Relaxed surfaces of MgSiB2O6 (R-3)

Miller indices refer to the conventional cell with roughly a = 4.5 Å, c = 13.9 Å. A slab's termination, or an adsorbate's site, needn't be the most stable one. Unless it was free, the lattice is the bulk crystal's, which may come from another functional.

A (10-14) slab (8 B, 4 Mg, 24 O and 4 Si atoms), relaxed in r2SCAN:
40
Lattice="4.4865 0 0 0 6.994 0 0 0 24.0175" pbc="T T F"
O 0.538 6.137 7.225
O 3.564 2.688 7.447
B 0.014 0.168 7.849
O 3.086 0.356 7.955
O 1.323 3.358 7.988
B 4.43 3.468 8.141
Mg 2.154 5.401 8.091
Si 2.294 1.885 8.267
O 0.807 1.055 8.652
O 3.899 4.403 9.035
O 2.804 2.109 9.876
O 1.43 5.569 10.05
Mg 0.034 1.195 10.669
B 2.234 3.101 10.659
O 0.868 3.166 10.714
Si 4.473 4.732 10.68
O 3.604 6.298 10.676
B 2.237 6.368 10.825
O 3.036 3.918 11.399
O 1.679 0.323 11.647
O 0.564 5.031 12.371
O 3.694 1.436 12.619
B 0.006 5.979 13.192
Si 2.257 0.622 13.338
O 1.375 2.188 13.304
Mg 2.209 4.159 13.348
O 3.126 6.05 13.342
B 0.009 2.253 13.358
O 0.813 6.779 13.967
O 3.926 3.245 14.141
O 2.83 0.951 14.983
O 1.437 4.298 15.366
Si 4.436 3.469 15.751
B 2.3 1.886 15.876
Mg 0.089 6.947 15.927
O 0.92 1.996 16.03
O 3.644 4.998 16.062
B 2.229 5.186 16.169
O 3.166 2.666 16.571
O 1.706 6.21 16.792

A (10-17) slab (24 B, 12 Mg, 72 O and 12 Si atoms), relaxed in r2SCAN:
120
Lattice="8.973 0 0 -2.2432 10.2112 0 0 0 25.0471" pbc="T T F"
O -0.938 7.39 7.233
O 3.569 7.365 7.246
O 5.803 8.076 7.493
O 1.316 8.038 7.555
Mg 6.657 9.801 7.622
B 0 8.282 7.675
B 4.411 8.306 7.69
O 0.577 3.931 7.88
O 5.051 3.977 7.856
Si 2.286 6.83 8.233
Si 6.8 6.784 8.246
O -0.499 9.499 8.217
B 0.044 5.058 8.294
B 4.511 5.098 8.263
O 3.097 5.283 8.343
O 7.591 5.253 8.337
O 4.088 9.505 8.26
O 8.158 0.791 8.928
O 0.813 6.089 8.895
O 5.312 6.133 8.857
O 3.652 0.732 8.989
Mg 2.192 3.513 8.976
Mg 6.608 3.501 8.977
O 1.365 1.586 9.363
O 5.846 1.578 9.364
B 0.01 1.748 9.497
B 4.467 1.688 9.471
O 2.818 7.51 9.703
O 7.317 7.5 9.705
Si 2.296 0.088 9.784
Si 6.697 0.078 9.771
O -0.578 2.823 10.097
O 3.919 2.816 10.081
B 2.245 8.686 10.155
B 6.75 8.659 10.227
O 0.883 8.765 10.213
O 5.396 8.764 10.234
O -1.421 9.673 10.649
Mg 0.051 6.862 10.747
O 3.054 9.659 10.661
O 1.443 4.149 10.815
O 5.928 4.159 10.809
Mg 4.513 6.876 10.753
O -0.876 5.029 11.235
O 3.613 5.025 11.222
O 7.295 0.768 11.344
B 2.248 5.127 11.339
B 6.731 5.136 11.346
O 2.805 0.764 11.388
Si -0.007 3.508 11.633
Si 4.478 3.497 11.614
B 2.245 1.887 11.937
B 6.731 1.884 11.915
O 1.689 6.264 11.872
O 6.168 6.271 11.878
O 0.874 1.999 12.03
O 5.362 1.99 12.024
Mg 0 0.145 12.525
Mg 4.486 0.13 12.522
O 3.048 2.861 12.495
O 7.531 2.853 12.485
O -0.804 7.626 12.552
O 3.685 7.633 12.563
O 1.369 8.488 13.017
O 5.854 8.497 13.024
B -0.002 8.6 13.11
B 4.485 8.602 13.132
O 0.554 4.222 13.175
O 5.048 4.216 13.169
Si 2.25 6.979 13.414
Si 6.738 6.99 13.433
B -0.005 5.36 13.708
B 4.485 5.351 13.701
O -0.561 9.723 13.659
O 3.922 9.719 13.704
O 3.119 5.457 13.812
O 7.603 5.461 13.825
O 0.801 6.337 14.233
O 5.288 6.327 14.238
Mg 2.192 3.625 14.3
Mg 6.703 3.611 14.294
O 3.665 0.814 14.398
O 8.162 0.827 14.386
O 1.36 1.722 14.834
O 5.82 1.723 14.813
B 4.466 1.827 14.82
B -0.001 1.801 14.892
O 2.821 7.663 14.95
O -1.676 7.671 14.966
Si 2.19 0.187 15.263
Si 6.763 0.198 15.276
O -0.575 2.976 15.344
O 3.9 2.986 15.342
B 2.233 8.739 15.55
B 6.749 8.799 15.576
O 0.879 8.9 15.685
O 5.37 8.909 15.683
Mg 0.051 6.973 16.071
Mg 4.608 6.986 16.07
O 3.058 9.695 16.119
O -1.409 9.754 16.058
O 1.43 4.398 16.152
O 5.905 4.353 16.191
O -0.854 5.204 16.704
O 3.625 5.233 16.711
O 2.742 0.988 16.83
O 7.129 0.982 16.787
Si -0.042 3.657 16.814
Si 4.417 3.703 16.801
B 2.199 5.429 16.754
B 6.706 5.388 16.785
O 6.165 6.509 17.191
O 1.666 6.555 17.167
Mg 4.559 0.685 17.426
B 2.243 2.204 17.372
B 6.805 2.181 17.357
O 0.927 2.448 17.492
O 5.413 2.411 17.554
O 3.182 3.097 17.814
O 7.647 3.122 17.801

A (11-26) slab (14 B, 7 Mg, 42 O and 7 Si atoms), relaxed in r2SCAN:
70
Lattice="6.994 0 0 -2.878 7.2182 0 0 0 25.4595" pbc="T T F"
O 6.11 1.42 6.711
B -0.096 2.343 7.21
O 1.344 1.979 7.365
O -2.079 6.481 7.675
O -0.503 3.541 7.754
O 0.343 7.186 7.911
Mg 5.179 0.393 7.951
Si 1.697 0.57 8.035
O 1.764 5.34 8.114
B 0.597 5.832 8.448
B 4.261 5.872 8.718
O 4.371 4.55 9.031
Si -1.022 3.753 9.348
O 5.1 2.166 9.356
Mg 2.401 3.946 9.436
O -0.266 5.395 9.444
O 3.444 6.745 9.418
O 1.602 0.832 9.694
O 0.593 2.972 9.868
B 0.641 1.683 10.268
B 4.312 1.738 10.39
O 4.391 0.397 10.753
O 3.356 2.557 10.944
O 2.255 5.238 11.036
Mg -0.397 6.763 11.136
Si 3.107 6.811 11.124
O -0.185 1.185 11.237
O -1.313 3.857 11.179
O -2.328 5.99 11.433
B 4.744 4.658 11.775
B 1.459 4.755 12.042
O 1.536 3.449 12.445
O 2.239 1.058 12.649
O 0.5 5.578 12.586
Mg -0.402 2.628 12.73
Si 3.095 2.628 12.73
O 3.95 4.198 12.81
O 2.812 6.897 12.873
O 4.654 1.808 13.015
B 4.731 0.502 13.418
B 1.446 0.599 13.685
O -1.354 6.485 14.027
O -0.62 4.071 14.222
O 0.509 1.399 14.281
Si 0.205 5.664 14.335
Mg 3.709 5.711 14.324
O 3.935 0.018 14.423
O 2.834 2.7 14.515
O 1.799 4.859 14.706
B 1.878 3.519 15.07
B 5.549 3.574 15.191
O 5.596 2.285 15.591
O 4.588 4.425 15.766
Mg 3.789 1.311 16.023
O -0.132 5.73 16.042
O 3.577 7.08 16.016
Si 0.217 1.504 16.112
O 1.09 3.09 16.104
O 1.819 0.707 16.428
B -0.95 6.603 16.742
B 2.715 6.643 17.012
O 1.547 7.134 17.345
Si 4.493 4.686 17.424
Mg 1.011 4.863 17.508
O 2.968 5.288 17.548
O -0.302 1.715 17.706
O -1.603 5.994 17.785
O 4.846 3.277 18.095
B -0.708 2.913 18.25
O 0.079 3.836 18.748
